PdPtMnTe6 (P312)

This crystal was built from Pd2NiTe6 (P-31m; itself a constructed crystal) by replacing 50% of the Pd by Pt in an ordered pattern, then replacing Ni by Mn.

Structure relaxed by PBEsol in the program VASP. Also run on that structure: the hybrid HSE06 (VASP) and r2SCAN (GPAW). Relaxed separately: the machine-learned potential MACE-MPA-0.

Computing times, on virtual CPUs of a shared Intel Xeon server
Method | k-points | One run
PBEsol (VASP) | 6×6×7 | not given
r2SCAN (GPAW) | 6×6×7 | 5.9 min on 8 CPUs
MS-B86bl (VASP) | 6×6×7 | not given
HSEsol (VASP) | 3×3×4 | not given
HSE06 (VASP) | 6×6×6 | not given
MACE-MPA-0 | n/a | under 1 s on 1 CPU
PBEsol+DMFT (w2dynamics) | 6×6×6 | not given
One run is the wall time to compute the 9-atom cell from scratch, at fixed geometry with those k-points, plus any analysis of its bands, orbitals and charges, which differs between methods. HSE06 (VASP) takes its exact exchange from every second k-point along each axis. DMFT's k-points and times are for primitive cells, which can have fewer atoms, and one run covers its bands and all the iterations of its loop.

The formation energy's elemental references include antiferromagnetic fcc Mn. HSE06 tends to make a metal's bands too wide and its moments too large, so a GGA is often nearer to measurement. The density of states is a broadened average over interpolated bands, and can be 20% or more from the value at the Fermi level itself. The spins were started parallel, and another order may lie lower.

Formation energy (eV/atom): PBEsol gives −0.307, MACE-MPA-0 gives −0.339
Spin moment per atom (μB): PBEsol gives 0.30, HSE06 gives 0.37, r2SCAN gives 0.35
Volume per atom (Å³): PBEsol gives 24.08, MACE-MPA-0 gives 26.25
Bulk modulus (GPa): MACE-MPA-0 gives 41
Density of states at E_F (states/eV per atom): PBEsol gives 0.57, HSE06 gives 0.28, r2SCAN gives 0.35

It has no band gap in PBEsol, and the states at the Fermi level are mainly Mn d and Te p. It has none in HSE06 either. Dynamical mean-field theory (PBEsol+DMFT in w2dynamics; U = 6 eV and J = 0.76 eV on Mn d; U = 5.1 eV and J = 0.7 eV on Pd d; a static U of 2 eV on Te p) describes the paramagnet at 600 K. Such results depend on U and J, and some true Mott insulators stay metals. The paramagnet is a metal whose carriers scatter strongly off the large moments of Mn, so no mass enhancement is given. It has unscreened d moments of up to 2.9 μB.

At 0 K, MACE-MPA-0 finds no imaginary vibration in a supercell of 72 atoms.

The crystal is trigonal (P312). Its primitive cell in extended XYZ format, in Å:
9
Lattice="6.8833 0 0 -3.4417 5.9611 0 0 0 5.282" pbc="T T T"
Mn 0 0 0
Pt 0 3.974 0
Pd 3.442 1.987 0
Te -1.202 5.948 1.381
Te 1.202 5.948 3.901
Te -1.109 1.946 1.381
Te -2.311 4.028 3.901
Te 2.311 4.028 1.381
Te 1.109 1.946 3.901